Relaxed point defects in C2H3ON2 (Cmcm)

Each is one defect in a periodic cell, named by the atoms that it adds and removes. Nearby atoms may have rearranged, and its site needn't be the most stable one. Unless it was free, the lattice is the bulk crystal's, which may come from another functional.

H in place of one C atom (C31H49N32O16, charge -1), loosely relaxed in r2SCAN+rVV10:
128
Lattice="7.4033 -6.9974 0 -7.4033 -6.9974 0 0 0 -10.5477" pbc="T T T"
O -0.04 -8.962 -10.156
O -3.55 -5.458 -10.169
O 3.747 -5.44 -10.152
O -0.073 -2.03 -10.132
C 0.109 -12.705 -9.834
C 3.634 -9.142 -9.816
C -3.736 -9.049 -9.821
C 0.084 -5.561 -9.839
H -5.279 -5.91 -9.72
H 5.477 -5.685 -9.615
H 1.586 -9.466 -9.519
H -1.681 -9.37 -9.532
H -1.976 -5.817 -9.538
H 2.143 -5.829 -9.532
H -1.705 -2.335 -9.481
H 1.6 -2.237 -9.466
N -6.163 -6.094 -9.246
N -1.045 -12.887 -9.142
N 2.535 -9.558 -9.137
N 4.744 -9.466 -9.114
N -4.845 -9.385 -9.123
N -2.627 -9.428 -9.136
N -1.026 -5.908 -9.143
N 1.192 -5.919 -9.142
H -6.134 -6.209 -8.164
H 2.438 -11.233 -7.857
H -2.516 -11.114 -7.887
C 2.867 -10.228 -7.896
C -2.957 -10.116 -7.907
H -1.156 -7.607 -7.919
H 1.299 -7.629 -7.93
H 5.268 -7.106 -7.896
C -0.703 -6.614 -7.923
C 0.865 -6.628 -7.922
C 6.252 -6.628 -7.889
H -2.503 -4.178 -7.905
H 2.425 -4.093 -7.914
C -2.969 -3.193 -7.9
C 2.878 -3.101 -7.906
H -0.388 -0.416 -7.881
N -1.045 -12.846 -6.68
N 2.535 -9.48 -6.699
N 4.747 -9.482 -6.679
N -4.842 -9.407 -6.678
N -2.629 -9.387 -6.7
N -1.02 -5.902 -6.705
N 1.196 -5.934 -6.697
N -6.182 -6.141 -6.584
H -1.686 -9.355 -6.29
H 1.591 -9.427 -6.295
H -1.969 -5.813 -6.301
H 2.147 -5.844 -6.307
H -1.7 -2.353 -6.315
H 1.601 -2.237 -6.349
H 5.482 -5.69 -6.187
C 0.141 -12.71 -5.978
C 3.638 -9.114 -5.996
C -3.736 -9.037 -5.993
H -5.329 -5.992 -6.048
C 0.089 -5.574 -5.997
O -0.041 -8.938 -5.669
O -3.509 -5.455 -5.674
O 3.731 -5.453 -5.682
O -0.077 -2.064 -5.685
O -3.724 -8.479 -4.869
O 3.631 -8.533 -4.884
O 0.091 -5.031 -4.868
O 0.056 -12.173 -4.796
C -3.594 -4.897 -4.562
C 3.779 -4.9 -4.56
C -0.058 -1.507 -4.566
C -0.037 -8.38 -4.549
H -1.527 -11.759 -4.26
H 1.706 -11.798 -4.27
H -5.412 -8.2 -4.281
H 5.306 -8.146 -4.268
H -2.092 -8.081 -4.245
H 2.021 -8.133 -4.244
H -1.573 -4.487 -4.218
H 1.74 -4.545 -4.241
N -2.491 -11.596 -3.877
N -1.141 -7.999 -3.856
N -4.743 -4.634 -3.884
N 2.692 -4.49 -3.856
N -2.531 -4.431 -3.852
N 1.057 -1.209 -3.85
N -1.155 -1.127 -3.859
N 1.073 -8.04 -3.848
C 2.914 -10.907 -2.657
H -6.187 -6.48 -2.66
H 2.676 -2.772 -2.652
C -2.778 -10.881 -2.65
H 2.375 -9.957 -2.649
H -2.281 -9.91 -2.646
C -6.652 -7.466 -2.645
C 6.591 -7.42 -2.643
C -0.808 -7.301 -2.633
C 0.761 -7.323 -2.632
H 6.179 -6.412 -2.647
H -1.238 -6.299 -2.628
H 1.215 -6.33 -2.634
C -2.928 -3.753 -2.643
C 3.058 -3.792 -2.647
H -2.592 -2.718 -2.647
N -2.49 -11.604 -1.426
N -1.142 -8.009 -1.413
N 1.074 -8.035 -1.412
N -4.749 -4.655 -1.44
N 2.696 -4.472 -1.423
N -2.545 -4.411 -1.416
N 1.06 -1.176 -1.419
N -1.154 -1.121 -1.419
H 1.705 -11.804 -1.05
H -1.587 -4.483 -1.053
H -1.536 -11.76 -1.044
H -5.403 -8.197 -1.004
H 5.305 -8.151 -1.014
H -2.094 -8.099 -1.028
H 2.022 -8.148 -1.024
H 1.742 -4.535 -1.043
C -0.038 -8.389 -0.721
C -3.614 -4.892 -0.733
C 3.784 -4.888 -0.728
C -0.055 -1.487 -0.711
O 0.067 -12.2 -0.463
O 3.626 -8.562 -0.382
O -3.725 -8.494 -0.399
O 0.083 -5.012 -0.419

H in place of one O atom (C32H49N32O15, charge +1), loosely relaxed in r2SCAN+rVV10:
128
Lattice="7.4033 -6.9974 0 -7.4033 -6.9974 0 0 0 -10.5477" pbc="T T T"
O -0.001 -1.914 -10.153
O 0 -8.892 -10.059
O -3.717 -5.493 -10.135
O 3.717 -5.493 -10.137
C -3.721 -9.078 -9.855
C 3.72 -9.077 -9.857
C 0 -12.504 -9.825
C 0 -5.582 -9.789
H -1.624 -2.348 -9.552
H 1.623 -2.349 -9.552
H -1.657 -9.338 -9.524
H 1.658 -9.339 -9.524
H -2.053 -5.885 -9.495
H 2.053 -5.885 -9.494
H -5.341 -5.825 -9.534
H 5.341 -5.826 -9.537
N -4.833 -9.414 -9.152
N -2.615 -9.442 -9.159
N 2.616 -9.443 -9.159
N 4.832 -9.413 -9.153
N -1.112 -12.878 -9.131
N 1.112 -12.877 -9.128
N -1.109 -5.934 -9.089
N 1.109 -5.934 -9.088
H -6.16 -7.632 -7.971
H 6.159 -7.633 -7.972
C -6.621 -6.645 -7.962
C 6.62 -6.646 -7.965
H -2.524 -11.141 -7.936
H 2.524 -11.14 -7.934
C -2.945 -10.136 -7.937
C 2.946 -10.135 -7.936
H -1.229 -7.689 -7.949
H 1.228 -7.689 -7.948
C -0.783 -6.695 -7.903
C 0.784 -6.694 -7.901
H -2.428 -4.099 -7.907
H 2.428 -4.099 -7.906
C -2.892 -3.112 -7.929
C 2.892 -3.112 -7.928
N -4.817 -9.374 -6.714
N -2.6 -9.428 -6.72
N 2.598 -9.426 -6.719
N 4.816 -9.375 -6.714
N -6.298 -5.976 -6.684
N 6.299 -5.976 -6.686
N -1.105 -6.05 -6.645
N 1.106 -6.051 -6.643
H -1.666 -9.458 -6.297
H 1.664 -9.457 -6.296
H -2.059 -5.914 -6.297
H 2.06 -5.914 -6.296
H -5.341 -5.809 -6.31
H 5.341 -5.809 -6.313
H -1.644 -2.31 -6.305
H 1.642 -2.309 -6.305
C -0.001 -12.65 -6.052
C -3.703 -9.064 -6.009
C 3.702 -9.064 -6.009
C 0 -5.703 -5.94
O -3.782 -5.34 -5.719
O 3.784 -5.34 -5.721
O -0.001 -1.943 -5.669
O -0.002 -9.502 -5.419
H -0.001 -12.164 -5.084
O -3.685 -8.534 -4.873
O 3.683 -8.534 -4.872
O 0.002 -5.171 -4.804
C -3.721 -4.843 -4.573
C 3.721 -4.844 -4.576
C 0 -1.368 -4.555
H -1.864 -10.928 -4.393
H 1.86 -10.934 -4.389
C -0.001 -8.727 -4.417
H -2.053 -8.321 -4.211
H 2.052 -8.322 -4.209
H -5.343 -8.11 -4.233
H 5.342 -8.111 -4.234
H -1.655 -4.815 -4.236
H 1.657 -4.816 -4.235
N -2.581 -11.408 -3.853
N 2.581 -11.408 -3.85
N -6.297 -7.98 -3.871
N 6.296 -7.982 -3.871
N -2.601 -4.653 -3.853
N 2.604 -4.654 -3.852
N -1.109 -8.267 -3.795
N 1.107 -8.267 -3.794
H -1.235 -6.459 -2.729
H 1.235 -6.459 -2.729
C -3.005 -10.782 -2.602
C 3.006 -10.782 -2.6
H -2.656 -9.753 -2.554
H 2.655 -9.753 -2.553
C -0.784 -7.447 -2.64
C 0.783 -7.447 -2.639
C -6.618 -7.284 -2.64
C 6.618 -7.284 -2.641
H -6.167 -6.289 -2.634
H 6.167 -6.289 -2.636
C -2.841 -3.918 -2.621
C 2.841 -3.917 -2.62
H -2.306 -2.965 -2.635
H 2.306 -2.965 -2.635
N -1.107 -8.055 -1.37
N 1.107 -8.055 -1.37
N -6.296 -7.997 -1.425
N 6.296 -7.995 -1.425
N -2.557 -4.653 -1.414
N 2.556 -4.653 -1.414
N -4.766 -4.523 -1.416
N 4.767 -4.524 -1.419
H -1.687 -11.542 -1.026
H 1.687 -11.541 -1.024
H -5.344 -8.092 -1.043
H -2.064 -8.135 -0.996
H 2.064 -8.134 -0.995
H 5.343 -8.091 -1.044
H -1.613 -4.733 -1.003
H 1.612 -4.733 -1.003
C 0 -8.385 -0.658
C -3.682 -4.939 -0.709
C 3.682 -4.939 -0.711
C 0 -1.357 -0.728
O 0 -11.923 -0.381
O -3.715 -8.529 -0.434
O 3.716 -8.528 -0.435
O 0 -5.024 -0.363

H in place of one O atom (C32H49N32O15, charge -1), loosely relaxed in r2SCAN+rVV10:
128
Lattice="7.4033 -6.9974 0 -7.4033 -6.9974 0 0 0 -10.5477" pbc="T T T"
O 0.001 -1.911 -10.257
O -3.675 -5.447 -10.161
O 3.676 -5.448 -10.16
O 0.002 -8.925 -10.073
C -3.728 -9.113 -9.821
C 3.729 -9.114 -9.824
C 0 -5.614 -9.832
C 0 -12.47 -9.676
H -1.69 -9.483 -9.487
H 1.694 -9.484 -9.488
H -2.057 -5.87 -9.523
H 2.057 -5.87 -9.522
H -1.61 -2.255 -9.528
H 1.612 -2.255 -9.526
H -5.372 -5.807 -9.414
H 5.373 -5.81 -9.414
N -2.652 -9.588 -9.145
N 2.656 -9.59 -9.146
N -4.855 -9.352 -9.104
N 4.856 -9.352 -9.106
N -1.106 -5.982 -9.14
N 1.106 -5.981 -9.139
N -1.107 -12.821 -8.972
N 1.107 -12.819 -8.972
H -6.216 -7.661 -7.976
H -1.228 -7.716 -7.964
H 1.227 -7.718 -7.966
H 6.218 -7.663 -7.977
C -3.022 -10.211 -7.889
C 3.024 -10.212 -7.888
C -0.785 -6.72 -7.935
C 0.784 -6.722 -7.936
H -2.289 -4.032 -7.864
H 2.29 -4.031 -7.861
C -2.816 -3.077 -7.872
C 2.819 -3.076 -7.87
H -2.656 -11.236 -7.832
H 2.658 -11.237 -7.832
C -6.63 -6.665 -7.825
C 6.63 -6.667 -7.825
N -2.624 -9.461 -6.721
N 2.625 -9.462 -6.721
N -4.85 -9.331 -6.651
N 4.85 -9.334 -6.652
N -1.108 -6.05 -6.697
N 1.105 -6.053 -6.698
N -6.284 -6.109 -6.523
N 6.281 -6.113 -6.523
H -1.687 -9.502 -6.309
H 1.687 -9.503 -6.309
H -2.06 -5.903 -6.321
H 2.056 -5.903 -6.322
H -1.568 -2.153 -6.283
H 1.567 -2.151 -6.282
H -5.384 -6.429 -6.172
H 5.382 -6.437 -6.173
C -3.702 -9.024 -6.003
C 3.702 -9.026 -6.003
C -0.001 -5.691 -6.002
O 0 -1.773 -5.892
O -3.561 -5.406 -5.704
O 3.556 -5.404 -5.705
C -0.001 -13.369 -5.623
O 0 -9.253 -5.536
O -3.606 -8.438 -4.9
O 3.606 -8.438 -4.9
O -0.003 -5.139 -4.878
C 0 -0.815 -4.939
H -0.003 -12.612 -4.812
C -3.588 -4.88 -4.58
C 3.585 -4.878 -4.58
C 0.001 -8.584 -4.473
H -1.822 -11.414 -4.436
H 1.817 -11.415 -4.436
H -5.356 -7.726 -4.345
H 5.357 -7.729 -4.345
H -2.053 -8.218 -4.243
H 2.053 -8.217 -4.241
H -1.567 -4.587 -4.215
H 1.563 -4.585 -4.216
N -6.281 -7.937 -3.973
N 6.282 -7.939 -3.972
N -4.738 -4.555 -3.899
N 4.734 -4.556 -3.898
N -1.111 -8.181 -3.807
N 1.11 -8.18 -3.805
N -2.52 -4.542 -3.824
N 2.516 -4.54 -3.825
C -6.623 -7.252 -2.752
C 6.624 -7.252 -2.753
C -2.95 -10.837 -2.664
C 2.949 -10.837 -2.665
H -2.485 -9.852 -2.673
H 2.484 -9.852 -2.672
H -1.23 -6.417 -2.672
H 1.229 -6.416 -2.671
H -6.204 -6.243 -2.676
H 6.205 -6.243 -2.678
H -2.454 -2.797 -2.674
H 2.453 -2.795 -2.674
C -0.784 -7.411 -2.624
C 0.784 -7.411 -2.622
C -2.886 -3.8 -2.636
C 2.884 -3.798 -2.638
N -6.297 -7.979 -1.524
N 6.299 -7.977 -1.524
N -4.782 -4.565 -1.452
N 4.78 -4.563 -1.45
N -1.107 -8.069 -1.374
N 1.109 -8.067 -1.373
N -2.567 -4.47 -1.396
N 2.568 -4.469 -1.397
H -5.358 -8.066 -1.126
H 5.36 -8.066 -1.127
H -1.682 -11.613 -1.035
H 1.681 -11.613 -1.037
H -2.061 -8.167 -0.994
H 2.063 -8.165 -0.993
H -1.616 -4.583 -1.017
H 1.618 -4.582 -1.018
C 0.001 -1.337 -0.831
C 0.001 -8.403 -0.663
C -3.674 -4.88 -0.729
C 3.673 -4.88 -0.727
O -3.688 -8.559 -0.398
O 3.691 -8.558 -0.4
O 0.001 -5.04 -0.399
O 0 -11.905 -0.252

H in place of one O atom (C32H49N32O15, charge -2, atomic moments summing to 0.6 μB), loosely relaxed in r2SCAN+rVV10:
128
Lattice="7.4033 -6.9974 0 -7.4033 -6.9974 0 0 0 -10.5477" pbc="T T T"
O 0 -1.928 -10.269
O -3.69 -5.49 -10.171
O 3.687 -5.49 -10.17
O -0.002 -8.884 -10.016
C -3.714 -9.161 -9.829
C 3.715 -9.16 -9.827
C -0.001 -5.598 -9.816
C -0.001 -12.51 -9.682
H -1.657 -9.412 -9.473
H 1.655 -9.411 -9.474
H -2.056 -5.864 -9.511
H 2.053 -5.864 -9.509
H -1.631 -2.348 -9.523
H 1.633 -2.349 -9.524
H -5.371 -5.843 -9.422
H 5.369 -5.843 -9.422
N -2.62 -9.562 -9.138
N 2.618 -9.562 -9.141
N -1.108 -5.951 -9.117
N 1.105 -5.953 -9.117
N -2.572 -2.457 -9.119
N 2.573 -2.46 -9.12
N -1.108 -12.879 -8.988
N 1.106 -12.878 -8.987
H -6.217 -7.722 -8.001
H 6.217 -7.723 -8.002
C -2.955 -10.173 -7.86
C 2.958 -10.172 -7.865
H -1.224 -7.666 -7.901
H 1.221 -7.664 -7.898
C -0.785 -6.668 -7.899
C 0.781 -6.666 -7.896
C -2.876 -3.108 -7.854
C 2.879 -3.108 -7.854
H -2.543 -11.18 -7.786
H 2.546 -11.179 -7.788
C -6.63 -6.727 -7.841
C 6.629 -6.727 -7.842
H -2.392 -4.084 -7.807
H 2.395 -4.085 -7.805
N -2.588 -9.383 -6.708
N 2.592 -9.382 -6.711
N -4.823 -9.323 -6.677
N 4.825 -9.324 -6.676
N -1.109 -5.962 -6.684
N 1.107 -5.958 -6.682
N -6.282 -6.172 -6.545
N 6.282 -6.174 -6.544
H -1.639 -9.433 -6.27
H 1.643 -9.432 -6.273
H -2.06 -5.845 -6.3
H 2.058 -5.842 -6.299
H -1.592 -2.162 -6.312
H 1.594 -2.162 -6.313
H -5.376 -6.464 -6.188
H 5.376 -6.469 -6.187
C -3.691 -8.936 -6.033
C 3.693 -8.935 -6.033
C -0.002 -5.631 -5.974
O 0.001 -1.811 -5.898
O -3.601 -5.287 -5.743
O 3.601 -5.287 -5.742
C 0 -13.415 -5.64
O 0.002 -9.483 -5.542
O -3.651 -8.263 -4.983
O 3.654 -8.262 -4.983
H 0 -12.636 -4.856
O 0 -5.073 -4.854
C 0 -0.856 -4.943
C 0.001 -8.519 -4.637
C -3.631 -4.811 -4.597
C 3.629 -4.811 -4.597
H -1.825 -11.148 -4.443
H 1.825 -11.143 -4.443
H -5.358 -7.749 -4.353
H 5.36 -7.75 -4.351
H -1.999 -8.14 -4.226
H 2.002 -8.14 -4.227
H -1.592 -4.614 -4.216
H 1.592 -4.611 -4.216
N -6.281 -7.961 -3.971
N 6.283 -7.962 -3.969
N -2.63 -11.469 -3.905
N 2.63 -11.466 -3.905
N -2.547 -4.556 -3.827
N 2.546 -4.554 -3.826
N -1.13 -8.392 -3.745
N 1.133 -8.393 -3.746
C -6.623 -7.259 -2.762
C 6.625 -7.26 -2.759
H -1.2 -6.514 -2.752
H 1.202 -6.513 -2.753
C 0.782 -7.518 -2.652
H 6.205 -6.25 -2.704
H -6.204 -6.249 -2.705
H -2.422 -2.824 -2.66
H 2.42 -2.824 -2.658
C -2.96 -10.815 -2.649
C 2.958 -10.814 -2.647
H -2.497 -9.828 -2.629
H 2.494 -9.828 -2.626
C -0.779 -7.519 -2.65
C -2.88 -3.816 -2.63
C 2.877 -3.816 -2.627
N -6.297 -7.968 -1.523
N 6.296 -7.969 -1.521
N -4.786 -4.585 -1.459
N 4.783 -4.584 -1.46
N -2.573 -4.5 -1.394
N 2.57 -4.503 -1.393
N -1.104 -8.054 -1.333
N 1.103 -8.053 -1.334
H -5.357 -8.086 -1.136
H 5.356 -8.087 -1.135
H -1.681 -11.615 -1.041
H 1.678 -11.617 -1.041
H -2.058 -8.204 -0.985
H 2.057 -8.202 -0.985
H -1.622 -4.637 -1.024
H 1.62 -4.638 -1.023
C 0 -1.34 -0.836
C -3.683 -4.91 -0.735
C 3.681 -4.911 -0.735
C 0 -8.381 -0.625
O -3.702 -8.617 -0.411
O 3.701 -8.616 -0.409
O -0.002 -5.035 -0.387
O -0.002 -11.923 -0.246

H in place of one N atom (C32H49N31O16, charge +2), loosely relaxed in r2SCAN+rVV10:
128
Lattice="7.4033 -6.9974 0 -7.4033 -6.9974 0 0 0 -10.5477" pbc="T T T"
O -3.67 -5.341 -10.196
O -0.04 -1.944 -10.158
O 0.002 -9.028 -10.133
O 3.816 -5.453 -10.098
C 0.023 -5.69 -9.856
C 0.064 -12.554 -9.797
C 3.693 -9.165 -9.807
C -3.743 -8.903 -9.819
H -4.513 -5.163 -9.749
H -1.918 -6.345 -9.585
H 1.618 -2.272 -9.558
H 1.638 -9.45 -9.472
H -1.689 -9.256 -9.539
H 5.461 -5.926 -9.477
H 2.104 -5.772 -9.538
H -1.658 -2.334 -9.473
H 1.035 -12.697 -9.278
N 2.598 -9.71 -9.184
N -0.973 -13.025 -9.095
N 4.801 -9.412 -9.061
N -2.638 -9.289 -9.136
N -4.861 -9.22 -9.102
N -1.039 -6.141 -9.129
N 1.158 -5.878 -9.144
H -2.539 -11.031 -7.98
H -6.06 -7.537 -8.04
H -2.426 -4.202 -7.955
H 2.415 -4.015 -8.006
C 2.935 -10.24 -7.88
C -2.97 -10.03 -7.937
H -0.943 -7.845 -7.904
H 1.486 -7.536 -7.896
C -0.633 -6.802 -7.911
C 0.917 -6.604 -7.911
C -2.899 -3.218 -7.886
C 2.868 -3.026 -7.933
C 6.617 -6.635 -7.779
H 2.521 -11.249 -7.747
H 6.051 -7.577 -7.746
C -6.727 -6.878 -7.485
N -1.154 -12.769 -6.667
N -4.853 -9.392 -6.673
N -2.636 -9.367 -6.695
N 2.608 -9.412 -6.741
N -1.051 -6.123 -6.707
N 1.144 -5.85 -6.695
N -2.586 -2.585 -6.631
N -6.345 -6.168 -6.477
H 1.652 -9.317 -6.358
H -1.68 -9.31 -6.313
H -1.98 -6.221 -6.306
H 2.082 -5.719 -6.292
H 5.26 -5.6 -6.329
H -1.635 -2.467 -6.252
H 1.61 -2.385 -6.26
H -5.284 -6.005 -6.064
C -3.741 -9.068 -5.963
C 3.712 -9.114 -5.998
C 0.005 -5.651 -5.988
C -0.097 -12.493 -5.895
O 0.012 -9.011 -5.725
O -3.97 -5.651 -5.674
O 3.756 -5.342 -5.681
O -0.041 -1.929 -5.681
O -0.027 -11.838 -4.859
O 3.702 -8.518 -4.899
O -0.071 -5.116 -4.858
O -3.745 -8.573 -4.812
C 0.007 -8.484 -4.585
C -3.838 -5.018 -4.587
C -0.048 -1.365 -4.557
C 3.696 -4.842 -4.528
H -1.724 -4.913 -4.385
H 2.053 -8.134 -4.299
H 5.296 -8.113 -4.255
H 1.579 -11.46 -4.233
H -1.71 -11.36 -4.205
H -2.058 -8.248 -4.247
H -5.387 -8.141 -4.205
H 1.62 -4.721 -4.224
N -2.664 -4.773 -3.964
N 2.544 -11.463 -3.888
N -1.103 -8.173 -3.869
N 1.112 -8.125 -3.884
N 6.244 -8.031 -3.855
N -6.349 -7.929 -3.894
N -2.64 -11.434 -3.796
N 2.561 -4.615 -3.824
H 2.671 -9.704 -2.751
C -2.843 -3.95 -2.79
H -2.264 -3.027 -2.85
C 3.005 -10.739 -2.741
C -0.78 -7.454 -2.654
H -1.223 -6.458 -2.67
H 6.091 -6.316 -2.654
C -3.028 -10.737 -2.59
H -2.696 -9.701 -2.619
C 0.784 -7.447 -2.649
C -6.681 -7.282 -2.639
C 6.556 -7.305 -2.64
H 1.227 -6.452 -2.625
H -6.254 -6.277 -2.606
C 2.822 -3.909 -2.582
H 2.27 -2.968 -2.553
N 2.632 -11.365 -1.47
N -2.56 -4.625 -1.512
N -2.625 -11.377 -1.362
N 1.107 -8.184 -1.442
N -1.108 -8.141 -1.423
N 6.241 -8.003 -1.413
N 2.589 -4.678 -1.375
N 1.052 -1.03 -1.444
H 1.679 -11.438 -1.088
H -5.398 -8.093 -1.057
H -1.609 -4.786 -1.104
H -1.667 -11.433 -1.021
H -2.059 -8.18 -1.033
H 2.045 -8.208 -1.022
H 5.293 -8.113 -1.027
H 1.647 -4.805 -0.985
C -3.686 -4.797 -0.849
C -0.001 -8.499 -0.724
C 3.731 -4.892 -0.67
C -0.052 -1.386 -0.733
O 0.025 -12.02 -0.362
O 3.678 -8.585 -0.364
O -3.743 -8.319 -0.382
O -0.058 -5.178 -0.45

H in place of one N atom (C32H49N31O16, charge +1, atomic moments summing to 0.6 μB), loosely relaxed in r2SCAN+rVV10:
128
Lattice="7.4033 -6.9974 0 -7.4033 -6.9974 0 0 0 -10.5477" pbc="T T T"
O -3.754 -5.458 -10.178
O 0.001 -8.975 -10.097
O 3.741 -5.413 -10.131
O -0.041 -1.927 -10.12
C 0.039 -12.376 -9.969
C 3.69 -9.183 -9.798
C -3.738 -9.018 -9.819
C -0.014 -5.658 -9.821
H -4.647 -5.534 -9.808
H 5.47 -5.76 -9.557
H 1.016 -12.535 -9.475
H 1.634 -9.436 -9.46
H -1.68 -9.293 -9.509
H -1.979 -6.244 -9.531
H 2.068 -5.766 -9.53
H -1.655 -2.347 -9.457
H 1.611 -2.338 -9.524
N -0.953 -12.83 -9.22
N 2.591 -9.686 -9.164
N -4.844 -9.39 -9.127
N -2.63 -9.353 -9.115
N -1.084 -6.08 -9.09
N 1.125 -5.894 -9.132
N -2.605 -2.465 -9.071
H -6.021 -7.557 -8.129
H 6.13 -7.474 -7.996
H -2.502 -11.077 -7.924
C 2.926 -10.239 -7.867
C -2.948 -10.084 -7.903
H -1.032 -7.799 -7.884
H 1.411 -7.578 -7.909
C -0.681 -6.769 -7.882
C 0.876 -6.626 -7.9
C 6.715 -6.548 -7.934
H -2.44 -4.203 -7.896
H 2.451 -4.097 -7.906
C -2.908 -3.216 -7.865
C 2.89 -3.099 -7.904
H 2.506 -11.244 -7.745
C -6.629 -6.78 -7.694
N -1.055 -12.767 -6.762
N -4.844 -9.391 -6.685
N -2.626 -9.395 -6.675
N 2.596 -9.417 -6.722
N -1.053 -6.091 -6.663
N 1.153 -5.893 -6.685
N -2.595 -2.537 -6.632
N -6.296 -6.163 -6.509
H 5.381 -5.684 -6.409
H 1.645 -9.353 -6.323
H -1.677 -9.347 -6.279
H -2.006 -6.046 -6.286
H 2.102 -5.789 -6.291
H -1.642 -2.416 -6.255
H 1.61 -2.344 -6.286
H -5.338 -6.064 -6.135
C -3.738 -9.056 -5.972
C 3.699 -9.101 -5.988
C 0.025 -5.643 -5.973
C 0.006 -12.576 -5.936
O 0.002 -9.007 -5.685
O -3.703 -5.538 -5.661
O 3.739 -5.416 -5.704
O -0.039 -2.029 -5.615
O 3.684 -8.519 -4.88
O 0.003 -11.989 -4.835
O -3.741 -8.522 -4.839
O -0.014 -5.098 -4.846
C -0.003 -8.473 -4.552
C -3.687 -4.952 -4.559
C 3.693 -4.881 -4.57
C -0.044 -1.442 -4.51
H 1.658 -11.581 -4.266
H 2.046 -8.144 -4.264
H 1.617 -4.705 -4.273
H -1.679 -11.501 -4.23
H -5.392 -8.177 -4.189
H -2.063 -8.199 -4.237
H 5.303 -8.102 -4.245
H -1.617 -4.729 -4.248
N -2.633 -11.467 -3.854
N 2.614 -11.517 -3.885
N -2.569 -4.633 -3.853
N 2.561 -4.612 -3.87
N -1.113 -8.145 -3.842
N 1.105 -8.126 -3.846
N 6.249 -8.03 -3.843
N 1.062 -1.104 -3.795
C 2.958 -10.787 -2.7
H 2.555 -9.775 -2.71
H -2.65 -9.74 -2.667
H -6.238 -6.311 -2.701
C -2.88 -3.877 -2.673
H -2.368 -2.914 -2.652
C -3.017 -10.765 -2.648
C -0.788 -7.428 -2.629
C 0.776 -7.418 -2.628
C -6.671 -7.31 -2.628
C 6.568 -7.316 -2.627
H -1.232 -6.432 -2.641
H 1.218 -6.422 -2.627
H 6.117 -6.322 -2.631
C 2.828 -3.886 -2.649
H 2.309 -2.925 -2.649
N 2.562 -11.455 -1.452
N -2.647 -11.42 -1.416
N -1.113 -8.119 -1.397
N 1.104 -8.126 -1.405
N 6.248 -8.026 -1.401
N -6.347 -7.918 -1.354
N -2.618 -4.591 -1.409
N 2.555 -4.615 -1.423
H -1.685 -11.484 -1.071
H 1.58 -11.533 -1.112
H -2.065 -8.198 -1.017
H 2.048 -8.178 -1
H -5.388 -8.106 -1.024
H 5.301 -8.123 -1.012
H -1.672 -4.759 -0.996
H 1.614 -4.708 -1.026
C -3.762 -4.852 -0.804
C -0.002 -8.454 -0.692
C 3.687 -4.868 -0.713
C -0.048 -1.35 -0.687
O -0.031 -11.845 -0.546
O 3.676 -8.602 -0.359
O -3.744 -8.443 -0.39
O -0.096 -5.131 -0.409
